Relaxed structures from a DFT study of these cases:
- Mg in place of one Rh atom in the top plane of the Rh(111) surface
- Mg in place of one Rh atom 2.2 Å below the Rh(111) surface
- Mg in place of one Rh atom 4.3 Å below the Rh(111) surface

They can include metastable forms, forms that only their symmetry keeps from distorting, and reference structures, such as a clean host or a free molecule. Many lattices were held, and may come from another functional. Learned potentials proposed many of the starting structures, and made any amorphous part.

A slab (1 Mg and 53 Rh atoms), relaxed in rev-vdW-DF2 with the first 18 atoms held:
54
Lattice="8.0755 0 0 -4.0377 6.9936 0 0 0 24.5" pbc="T T F"
Rh 1.346 0.777 5.5
Rh 4.038 0.777 5.5
Rh 6.73 0.777 5.5
Rh 0 3.108 5.5
Rh 2.692 3.108 5.5
Rh 5.384 3.108 5.5
Rh -1.346 5.439 5.5
Rh 1.346 5.439 5.5
Rh 4.038 5.439 5.5
Rh 0 0 7.698
Rh 2.692 0 7.698
Rh 5.384 0 7.698
Rh -1.346 2.331 7.698
Rh 1.346 2.331 7.698
Rh 4.038 2.331 7.698
Rh -2.692 4.662 7.698
Rh 0 4.662 7.698
Rh 2.692 4.662 7.698
Rh 0.003 1.554 9.873
Rh 2.689 1.554 9.873
Rh 5.384 1.554 9.891
Rh -1.345 3.888 9.873
Rh 1.346 3.885 9.872
Rh 4.037 3.888 9.873
Rh -2.692 6.216 9.882
Rh -0.001 6.214 9.873
Rh 2.693 6.214 9.873
Rh 1.346 0.778 12.09
Rh 4.036 0.776 12.077
Rh 6.732 0.776 12.077
Rh -0.002 3.107 12.084
Rh 2.694 3.107 12.084
Rh 5.384 3.111 12.077
Rh -1.345 5.439 12.09
Rh 1.346 5.442 12.084
Rh 4.037 5.439 12.09
Rh 5.384 0.011 14.249
Rh 4.048 2.325 14.249
Rh 6.719 2.325 14.249
Rh 1.346 2.324 14.271
Rh -2.692 4.687 14.29
Rh -0.007 4.666 14.271
Rh 2.698 4.666 14.271
Rh -4.016 6.981 14.291
Rh -1.367 6.981 14.29
Rh -0.005 1.583 16.413
Rh 2.697 1.583 16.413
Rh 5.384 1.554 16.411
Rh -1.323 3.866 16.413
Rh 1.346 3.885 16.444
Rh 4.016 3.866 16.413
Rh 0.028 6.207 16.413
Rh 2.664 6.207 16.413
Mg -2.692 6.217 16.85

A slab (1 Mg and 53 Rh atoms), relaxed in rev-vdW-DF2 with the first 18 atoms held:
54
Lattice="8.0755 0 0 -4.0377 6.9936 0 0 0 24.5" pbc="T T F"
Rh 1.346 0.777 5.5
Rh 4.038 0.777 5.5
Rh 6.73 0.777 5.5
Rh 0 3.108 5.5
Rh 2.692 3.108 5.5
Rh 5.384 3.108 5.5
Rh -1.346 5.439 5.5
Rh 1.346 5.439 5.5
Rh 4.038 5.439 5.5
Rh 0 0 7.698
Rh 2.692 0 7.698
Rh 5.384 0 7.698
Rh -1.346 2.331 7.698
Rh 1.346 2.331 7.698
Rh 4.038 2.331 7.698
Rh -2.692 4.662 7.698
Rh 0 4.662 7.698
Rh 2.692 4.662 7.698
Rh 0 1.554 9.879
Rh 2.692 1.554 9.877
Rh 5.384 1.554 9.877
Rh -1.343 3.887 9.866
Rh 1.343 3.887 9.866
Rh 4.038 3.886 9.877
Rh -2.692 6.216 9.879
Rh 0 6.213 9.866
Rh 2.692 6.216 9.879
Rh 1.358 0.784 12.097
Rh 4.038 0.766 12.071
Rh 6.718 0.784 12.097
Rh 0 3.108 12.092
Rh 2.682 3.114 12.071
Rh 5.393 3.114 12.071
Rh -1.346 5.44 12.092
Rh 1.346 5.44 12.092
Rh 4.038 5.426 12.097
Rh 0 0 14.277
Rh 2.694 0.003 14.278
Rh 5.381 0.003 14.278
Rh 1.349 2.332 14.278
Mg 4.038 2.331 14.284
Rh 6.726 2.332 14.278
Rh 0 4.663 14.264
Rh 2.693 4.659 14.278
Rh 5.382 4.659 14.278
Rh 0 1.556 16.424
Rh 2.692 1.554 16.445
Rh 5.384 1.554 16.445
Rh -1.359 3.878 16.416
Rh 1.36 3.878 16.416
Rh 4.038 3.886 16.445
Rh -2.69 6.216 16.424
Rh 0 6.232 16.416
Rh 2.691 6.216 16.424

A slab (1 Mg and 53 Rh atoms), relaxed in rev-vdW-DF2 with the first 18 atoms held:
54
Lattice="8.0755 0 0 -4.0377 6.9936 0 0 0 24.5" pbc="T T F"
Rh 1.346 0.777 5.5
Rh 4.038 0.777 5.5
Rh 6.73 0.777 5.5
Rh 0 3.108 5.5
Rh 2.692 3.108 5.5
Rh 5.384 3.108 5.5
Rh -1.346 5.439 5.5
Rh 1.346 5.439 5.5
Rh 4.038 5.439 5.5
Rh 0 0 7.698
Rh 2.692 0 7.698
Rh 5.384 0 7.698
Rh -1.346 2.331 7.698
Rh 1.346 2.331 7.698
Rh 4.038 2.331 7.698
Rh -2.692 4.662 7.698
Rh 0 4.662 7.698
Rh 2.692 4.662 7.698
Rh 2.692 1.546 9.888
Rh -0.002 1.553 9.883
Rh 5.386 1.553 9.883
Rh -1.346 3.877 9.862
Rh 1.339 3.889 9.888
Rh 4.045 3.889 9.888
Rh -2.699 6.221 9.862
Rh 0.007 6.221 9.862
Rh 2.692 6.219 9.883
Rh 1.345 0.781 12.095
Rh 4.039 0.781 12.095
Rh 6.73 0.777 12.098
Rh 0.003 3.106 12.095
Rh 2.692 3.108 12.099
Rh 5.38 3.105 12.095
Mg -1.346 5.439 12.088
Rh 1.35 5.438 12.095
Rh 4.034 5.438 12.095
Rh -1.346 2.34 14.268
Rh 1.349 2.333 14.28
Rh 4.035 2.333 14.28
Rh -2.689 4.664 14.321
Rh -0.003 4.664 14.321
Rh 2.692 4.659 14.28
Rh -4.03 6.989 14.267
Rh -1.346 6.99 14.321
Rh 1.338 6.989 14.267
Rh -0.001 1.554 16.428
Rh 5.385 1.554 16.428
Rh 2.692 6.218 16.428
Rh 2.692 1.579 16.463
Rh -1.346 3.881 16.454
Rh 1.368 3.873 16.463
Rh 4.016 3.873 16.463
Rh -2.696 6.219 16.454
Rh 0.004 6.219 16.454
